Relaxed surfaces of HfZnAl2 (P4/mmm)

Miller indices refer to the conventional cell with roughly a = 4.0 Å, c = 4.0 Å. A slab's termination, or an adsorbate's site, needn't be the most stable one. Unless it was free, the lattice is the bulk crystal's, which may come from another functional.

A (111) slab (14 Al, 7 Hf and 7 Zn atoms), relaxed in r2SCAN:
28
Lattice="5.6863 0 0 2.8101 4.9434 0 0 0 28.9546" pbc="T T F"
Al 5.614 1.588 7.296
Al 4.155 4.096 7.296
Zn 7.072 4.114 7.351
Hf 2.776 1.615 7.613
Zn 1.345 0.783 9.801
Al 4.25 0.791 9.797
Al 2.788 3.304 9.797
Hf 5.629 3.275 9.814
Zn 4.188 2.437 12.148
Al 7.026 2.43 12.142
Al 5.584 4.907 12.142
Hf 8.428 4.903 12.154
Hf 2.744 1.597 14.477
Al 5.587 1.597 14.477
Al 4.149 4.068 14.477
Zn 6.992 4.068 14.477
Zn 1.3 0.756 16.807
Al 4.149 0.763 16.813
Al 2.714 3.229 16.813
Hf 5.557 3.233 16.801
Hf 8.355 4.861 19.141
Zn 4.143 2.41 19.154
Al 6.924 2.402 19.157
Al 5.51 4.832 19.157
Hf 2.712 1.578 21.342
Zn 6.913 4.022 21.604
Al 5.56 1.605 21.659
Al 4.143 4.041 21.659

A (100) slab (8 Al, 4 Hf and 4 Zn atoms), relaxed in r2SCAN with the first 8 atoms held:
16
Lattice="3.9974 0 0 0 4.0441 0 0 0 29.1543" pbc="T T F"
Hf 0 0 11.544
Al 1.999 2.022 11.544
Al 1.999 0 13.566
Zn 0 2.022 13.566
Hf 0 0 15.588
Al 1.999 2.022 15.588
Al 1.999 0 17.61
Zn 0 2.022 17.61
Al 1.999 2.022 7.435
Hf 0 0 7.554
Al 1.999 0 9.513
Zn 0 2.022 9.509
Hf 0 0 19.601
Al 1.999 2.022 19.719
Zn 0 2.022 21.649
Al 1.999 0 21.711

A (212) slab (32 Al, 16 Hf and 16 Zn atoms), relaxed in r2SCAN:
64
Lattice="5.6863 0 0 -0.0661 17.1465 0 0 0 25.7283" pbc="T T F"
Al -0.008 15.989 7.397
Hf 2.834 16.191 7.584
Al 1.478 13.77 8.08
Zn 4.217 13.772 8.143
Zn 1.481 5.089 8.287
Al 4.278 5.099 8.266
Al 0.036 2.847 8.633
Al 2.867 11.428 8.655
Hf 2.873 2.774 8.918
Hf 0.021 11.512 8.983
Al 4.293 9.092 9.338
Al 1.387 0.465 9.402
Zn 4.338 0.464 9.437
Zn 1.427 9.094 9.391
Al 0.062 6.767 9.814
Hf 2.894 6.692 10.172
Al 2.835 15.246 10.215
Hf 0 15.24 10.273
Al 1.453 4.296 10.832
Zn 4.313 4.289 10.841
Zn 1.475 12.901 10.867
Al 4.23 12.89 10.872
Hf 0.057 1.908 11.485
Al 2.899 1.883 11.535
Al 0.019 10.496 11.536
Hf 2.863 10.527 11.554
Al 1.46 8.142 12.116
Zn 4.318 8.152 12.121
Zn 1.445 16.696 12.215
Al 4.276 16.69 12.228
Hf 0.062 5.77 12.784
Al 2.909 5.762 12.813
Al 0.034 14.301 12.915
Hf 2.88 14.293 12.944
Zn 1.497 3.367 13.514
Al 4.353 3.373 13.5
Al 1.482 11.921 13.613
Zn 4.31 11.911 13.607
Al 0.109 1.034 14.193
Hf 2.951 1.009 14.243
Hf 0.079 9.536 14.174
Al 2.924 9.567 14.192
Zn 1.468 7.162 14.861
Al 4.398 7.174 14.856
Al 1.49 15.767 14.896
Zn 4.316 15.775 14.887
Al 0.107 4.817 15.514
Hf 2.943 4.824 15.455
Hf 0.048 13.372 15.557
Al 2.88 13.297 15.914
Al 1.622 2.452 16.326
Zn 4.357 2.453 16.292
Zn 1.515 10.969 16.337
Al 4.335 10.971 16.39
Hf 2.921 8.552 16.745
Hf 0.136 0.143 16.811
Al 2.972 0.07 17.096
Al 0.076 8.635 17.074
Zn 1.462 14.975 17.442
Al 4.351 14.964 17.462
Al 1.464 6.294 17.648
Zn 4.412 6.292 17.585
Hf 0.108 3.873 18.145
Al 2.951 4.074 18.331

A (101) slab (20 Al, 10 Hf and 10 Zn atoms), relaxed in r2SCAN:
40
Lattice="5.6863 0 0 0 8.0882 0 0 0 29.2147" pbc="T T F"
Al 1.389 6.066 7.682
Zn 4.227 6.066 7.709
Al 5.642 0.015 8.708
Al 5.642 4.029 8.708
Hf 2.806 4.085 9.015
Hf 2.806 8.047 9.015
Zn 1.338 2.022 10.138
Al 4.252 2.022 10.189
Zn 1.35 6.066 10.383
Al 4.27 6.066 10.389
Hf 5.631 0.039 11.731
Hf 5.631 4.005 11.731
Al 2.788 0.022 11.78
Al 2.788 4.022 11.78
Al 1.336 2.022 13.185
Zn 4.199 2.022 13.195
Al 1.333 6.066 13.176
Zn 4.198 6.066 13.191
Hf 2.744 0 14.607
Al 5.587 0 14.607
Hf 2.744 4.044 14.607
Al 5.587 4.044 14.607
Zn 1.29 2.022 16.024
Al 4.155 2.022 16.038
Zn 1.289 6.066 16.02
Al 4.153 6.066 16.029
Al 2.7 4.066 17.435
Al 2.7 8.066 17.435
Hf 5.544 4.083 17.484
Hf 5.544 8.049 17.484
Al 1.218 2.022 18.826
Zn 4.138 2.022 18.831
Al 1.237 6.066 19.025
Zn 4.15 6.066 19.076
Hf 2.682 0.041 20.2
Hf 2.682 4.003 20.2
Al 5.533 4.059 20.507
Al 5.533 8.073 20.507
Zn 1.261 2.022 21.506
Al 4.099 2.022 21.532
